Relaxed crystal structures

DyNi2B2C (I4/mmm), relaxed in r2SCAN:
{"group": "I4/mmm", "cell": {"a": 3.519, "c": 10.375}, "sites": [["Dy", "2a", 0, 0, 0], ["Ni", "4d", 0, 0.5, 0.25], ["B", "4e", 0, 0, 0.3563], ["C", "2b", 0, 0, 0.5]]}

La4Ni3RuSi4 (P-4m2), relaxed in r2SCAN:
{"group": "P-4m2", "cell": {"a": 4.134, "c": 14.415}, "sites": [["La", "2g", 0, 0.5, 0.1514], ["La", "2g", 0, 0.5, 0.6597], ["Ni", "1a", 0, 0, 0], ["Ni", "1b", 0.5, 0.5, 0], ["Ni", "1c", 0.5, 0.5, 0.5], ["Ru", "1d", 0, 0, 0.5], ["Si", "2g", 0, 0.5, 0.4147], ["Si", "2g", 0, 0.5, 0.9201]]}

La4Ni3RuSi4 (Pmm2), relaxed in r2SCAN:
{"group": "Pmm2", "cell": {"a": 4.214, "b": 4.248, "c": 13.911}, "sites": [["La", "1a", 0, 0, 0], ["La", "1b", 0, 0.5, 0.2496], ["La", "1d", 0.5, 0.5, 0.501], ["La", "1c", 0.5, 0, 0.7519], ["Ru", "1a", 0, 0, 0.5945], ["Ni", "1b", 0, 0.5, 0.8406], ["Ni", "1d", 0.5, 0.5, 0.0902], ["Ni", "1c", 0.5, 0, 0.3374], ["Si", "1a", 0, 0, 0.4179], ["Si", "1b", 0, 0.5, 0.6749], ["Si", "1d", 0.5, 0.5, 0.9207], ["Si", "1c", 0.5, 0, 0.1691]]}

LaNiSi (I41md), no spin, relaxed in r2SCAN:
{"group": "I4_1md", "cell": {"a": 4.19, "c": 13.963}, "sites": [["La", "4a", 0, 0, 0], ["Ni", "4a", 0, 0, 0.4102], ["Si", "4a", 0, 0, 0.5795]]}

NiAgIn4 (P4/mmm), relaxed in r2SCAN:
{"group": "P4/mmm", "cell": {"a": 4.438, "c": 6.578}, "sites": [["Ni", "1a", 0, 0, 0], ["Ag", "1d", 0.5, 0.5, 0.5], ["In", "4i", 0, 0.5, 0.2288]]}

NiAgIn4 (P4/nbm), relaxed in r2SCAN:
{"group": "P4/nbm", "origin": 1, "cell": {"a": 6.613, "c": 5.582}, "sites": [["Ni", "2a", 0, 0, 0], ["Ag", "2b", 0, 0, 0.5], ["In", "8m", 0.1633, 0.6633, 0.2302]]}

Zr4Ni4Ge7 (I4/mmm), no spin, relaxed in r2SCAN:
{"group": "I4/mmm", "cell": {"a": 13.21, "c": 5.273}, "sites": [["Zr", "8h", 0.1381, 0.1381, 0], ["Zr", "8j", 0.3049, 0.5, 0], ["Ni", "16k", 0.147, 0.647, 0.25], ["Ge", "8i", 0.2898, 0, 0], ["Ge", "8j", 0.0933, 0.5, 0], ["Ge", "8h", 0.2925, 0.2925, 0], ["Ge", "4e", 0, 0, 0.2488]]}

NiAuIn4 (P4/mmm), relaxed in r2SCAN:
{"group": "P4/mmm", "cell": {"a": 4.447, "c": 6.503}, "sites": [["Ni", "1a", 0, 0, 0], ["Au", "1d", 0.5, 0.5, 0.5], ["In", "4i", 0, 0.5, 0.2311]]}
